Relaxed crystal structures

KCu3O4 (C2/m), relaxed in r2SCAN:
{"group": "C2/m", "cell": {"a": 11.223, "b": 5.31, "c": 4.292, "beta": 91.89}, "sites": [["K", "2d", 0, 0.5, 0.5], ["Cu", "2a", 0, 0, 0], ["Cu", "4e", 0.25, 0.25, 0], ["O", "4i", 0.1473, 0, -0.1445], ["O", "4i", 0.1409, 0.5, 0.0038]]}

Au3AlO4 (Cmmm), relaxed in r2SCAN:
{"group": "Cmmm", "cell": {"a": 6.258, "b": 10.81, "c": 3.023}, "sites": [["Au", "2a", 0, 0, 0], ["Au", "4e", 0.25, 0.25, 0], ["Al", "2c", 0.5, 0, 0.5], ["O", "4h", 0.2053, 0, 0.5], ["O", "4i", 0, 0.3825, 0]]}

Au3GaO4 (Cmmm), relaxed in r2SCAN:
{"group": "Cmmm", "cell": {"a": 6.365, "b": 10.829, "c": 3.081}, "sites": [["Au", "2a", 0, 0, 0], ["Au", "4e", 0.25, 0.25, 0], ["Ga", "2c", 0.5, 0, 0.5], ["O", "4h", 0.1993, 0, 0.5], ["O", "4i", 0, 0.377, 0]]}

Au3GaO4 (C2), relaxed in r2SCAN:
{"group": "C2", "cell": {"a": 3.404, "b": 11.121, "c": 6.509, "beta": 107.41}, "sites": [["Au", "2a", 0, 0, 0], ["Ga", "2a", 0, 0.2595, 0], ["Au", "2b", 0, 0.6351, 0.5], ["Au", "2b", 0, 0.3642, 0.5], ["O", "4c", 0.3161, 0.1379, 0.1721], ["O", "4c", 0.3067, 0.861, 0.1735]]}

Au3GaO4 (P-1), relaxed in r2SCAN:
{"group": "P-1", "cell": {"a": 3.158, "b": 5.608, "c": 6.34, "alpha": 83.86, "beta": 78.92, "gamma": 80.32}, "sites": [["Au", "1a", 0, 0, 0], ["Au", "2i", 0.1532, 0.7306, 0.5173], ["Ga", "1e", 0.5, 0.5, 0], ["O", "2i", 0.0199, 0.6922, 0.8507], ["O", "2i", 0.3132, 0.7502, 0.1914]]}

Au3AlO4 (P-1), relaxed in r2SCAN:
{"group": "P-1", "cell": {"a": 3.064, "b": 5.558, "c": 6.34, "alpha": 83.32, "beta": 77.88, "gamma": 79.76}, "sites": [["Au", "1a", 0, 0, 0], ["Au", "2i", 0.1548, 0.7295, 0.5184], ["Al", "1e", 0.5, 0.5, 0], ["O", "2i", 0.0239, 0.6851, 0.8555], ["O", "2i", 0.3065, 0.7377, 0.1907]]}

Au3BO4 (C2), relaxed in r2SCAN:
{"group": "C2", "cell": {"a": 4.058, "b": 9.701, "c": 5.98, "beta": 107.04}, "sites": [["Au", "2a", 0, 0, 0], ["B", "2a", 0, 0.2674, 0], ["Au", "2b", 0, 0.6611, 0.5], ["Au", "2b", 0, 0.3613, 0.5], ["O", "4c", 0.2634, 0.1683, 0.1429], ["O", "4c", 0.3534, 0.8542, 0.1477]]}

Au3AlO4 (P-1), relaxed in r2SCAN:
{"group": "P-1", "cell": {"a": 3.026, "b": 11.06, "c": 6.341, "alpha": 86.64, "beta": 78.34, "gamma": 93.44}, "sites": [["Au", "2i", -0.0037, 0.8588, 0.0233], ["Au", "1b", 0, 0, 0.5], ["Au", "1h", 0.5, 0.5, 0.5], ["Au", "2i", 0.0168, 0.7254, 0.5435], ["Al", "2i", 0.2669, 0.6099, 0.0288], ["O", "2i", 0.1522, 0.005, 0.1759], ["O", "2i", 0.1768, 0.7299, 0.2178], ["O", "2i", 0.6806, 0.5193, 0.1568], ["O", "2i", 0.1319, 0.299, 0.1225]]}

Au3AlO4 (Cccm), relaxed in r2SCAN:
{"group": "Cccm", "cell": {"a": 12.18, "b": 3.742, "c": 10.319}, "sites": [["Au", "4c", 0, 0, 0], ["Al", "4b", 0, 0.5, 0.25], ["Au", "8k", 0.25, 0.25, 0.1391], ["O", "16m", 0.0835, 0.2566, 0.1408]]}

Au3AlO4 (P-1), relaxed in r2SCAN:
{"group": "P-1", "cell": {"a": 3.017, "b": 16.633, "c": 6.338, "alpha": 85.55, "beta": 78.6, "gamma": 87.21}, "sites": [["Au", "1a", 0, 0, 0], ["Au", "2i", 0.0775, 0.8123, 0.0427], ["Au", "2i", 0.0273, 0.906, 0.5226], ["Au", "2i", 0.1497, 0.724, 0.5624], ["Au", "2i", 0.7199, 0.5742, 0.521], ["Al", "1c", 0, 0.5, 0], ["Al", "2i", 0.4469, 0.6468, 0.0477], ["O", "2i", 0.1766, 0.9083, 0.1995], ["O", "2i", 0.877, 0.9038, 0.8451], ["O", "2i", 0.3102, 0.7269, 0.237], ["O", "2i", 0.0107, 0.7072, 0.8964], ["O", "2i", 0.8982, 0.5874, 0.1776], ["O", "2i", 0.5463, 0.5597, 0.8631]]}
